Relaxed structures: R-3m KHoS2(10-14) on F-43m InP(110)

3 cells of KHoS2(10-14) on 4 of InP(110), with [20-2-1] along [1-10]; the film is strained by −1.9% and −3.4% in the plane and +1.3% along its normal. The learned potential PET-MAD placed the film on the substrate, for up to three pairs of terminations. DFT then relaxed up to 6 Å on each side of the interface, with the rest of the substrate held and the rest of the film rigid, and the same atoms of each slab alone.

The strained slab of R-3m KHoS2(10-14) alone (21 Ho, 21 K and 42 S atoms), relaxed in r2SCAN+rVV10:
84
Lattice="8.3241 0 0 0 11.772 0 0 0 32" pbc="T T F"
S 4.065 1.47 6.907
K 6.447 3.429 6.859
S 4.066 5.394 6.907
K 6.446 7.359 6.862
S 4.064 9.318 6.904
K 6.445 11.28 6.887
S 0.469 1.47 7.335
S 0.468 5.394 7.334
S 0.469 9.317 7.335
Ho 2.353 3.432 7.356
Ho 2.353 7.355 7.356
Ho 2.352 11.279 7.355
S 2.284 3.432 9.974
S 2.284 7.355 9.974
S 2.285 11.279 9.973
Ho 0.398 1.469 10.083
K 4.622 1.473 10.072
Ho 0.396 5.393 10.083
K 4.623 5.394 10.069
Ho 0.398 9.316 10.084
K 4.623 9.318 10.07
S 6.907 3.432 10.288
S 6.907 7.356 10.288
S 6.907 11.28 10.288
S 0.484 1.458 12.836
S 0.484 5.381 12.836
S 0.484 9.306 12.836
K 2.786 3.441 13.053
Ho 6.95 3.439 13.053
K 2.786 7.364 13.053
Ho 6.95 7.363 13.053
K 2.786 11.289 13.053
Ho 6.95 11.287 13.053
S 5.089 1.5 13.271
S 5.089 5.425 13.271
S 5.089 9.349 13.271
S 7.014 3.42 15.797
S 7.014 7.344 15.797
S 7.014 11.268 15.797
K 0.992 1.478 16.015
Ho 5.156 1.477 16.015
K 0.992 5.402 16.015
Ho 5.156 5.401 16.015
K 0.992 9.326 16.015
Ho 5.156 9.325 16.015
S 3.295 3.462 16.233
S 3.295 7.387 16.233
S 3.295 11.311 16.233
S 5.22 1.458 18.759
S 5.22 5.381 18.759
S 5.22 9.306 18.759
Ho 3.362 3.439 18.977
K 7.522 3.441 18.976
Ho 3.362 7.363 18.977
K 7.522 7.364 18.976
Ho 3.362 11.287 18.977
K 7.522 11.289 18.976
S 1.501 1.5 19.195
S 1.501 5.425 19.195
S 1.501 9.349 19.195
S 3.405 3.448 21.761
S 3.405 7.372 21.761
S 3.405 11.296 21.761
Ho 1.577 1.484 21.97
K 5.677 1.487 21.983
Ho 1.577 5.408 21.97
K 5.677 5.411 21.983
Ho 1.577 9.332 21.97
K 5.677 9.335 21.983
S 8.001 3.449 22.063
S 8.001 7.373 22.063
S 8.001 11.297 22.063
S 1.502 1.487 24.731
Ho 7.925 3.447 24.717
S 1.502 5.411 24.731
Ho 7.925 7.372 24.717
S 1.502 9.335 24.731
Ho 7.925 11.296 24.717
S 6.197 1.487 25.145
S 6.197 5.411 25.145
S 6.197 9.335 25.145
K 3.841 3.449 25.166
K 3.841 7.373 25.166
K 3.841 11.297 25.166
